Relaxed crystal structures

RbPd4S2 (Cmmm), relaxed in r2SCAN:
{"group": "Cmmm", "cell": {"a": 4.063, "b": 16.791, "c": 4.063}, "sites": [["Rb", "2a", 0, 0, 0], ["Pd", "4i", 0, 0.3121, 0], ["Pd", "4j", 0, 0.1926, 0.5], ["S", "4j", 0, 0.3811, 0.5]]}

NiPd3S4 (P42/m), relaxed in r2SCAN:
{"group": "P4_2/m", "cell": {"a": 6.399, "c": 6.544}, "sites": [["Ni", "2c", 0, 0.5, 0], ["Pd", "2e", 0, 0, 0.25], ["Pd", "4j", 0.4586, 0.2584, 0], ["S", "8k", 0.1802, 0.3202, 0.2237]]}

Pd3CdPbS2 (R-3m), relaxed in r2SCAN:
{"group": "R-3m", "cell": {"a": 5.774, "c": 14.432}, "sites": [["Pd", "9d", 0.5, 0, 0.5], ["Cd", "3b", 0, 0, 0.5], ["Pb", "3a", 0, 0, 0], ["S", "6c", 0, 0, 0.28]]}

RbPd4S2 (P42/mnm), relaxed in r2SCAN:
{"group": "P4_2/mnm", "cell": {"a": 8.573, "c": 3.503}, "sites": [["Rb", "2b", 0, 0, 0.5], ["Pd", "8i", 0.3582, 0.8927, 0], ["S", "4f", 0.223, 0.223, 0]]}

Pd2S (Cmcm), relaxed in r2SCAN:
{"group": "Cmcm", "cell": {"a": 3.896, "b": 13.909, "c": 4.017}, "sites": [["Pd", "4c", 0, 0.0738, 0.25], ["Pd", "4c", 0, 0.4242, 0.25], ["S", "4c", 0, 0.6634, 0.25]]}
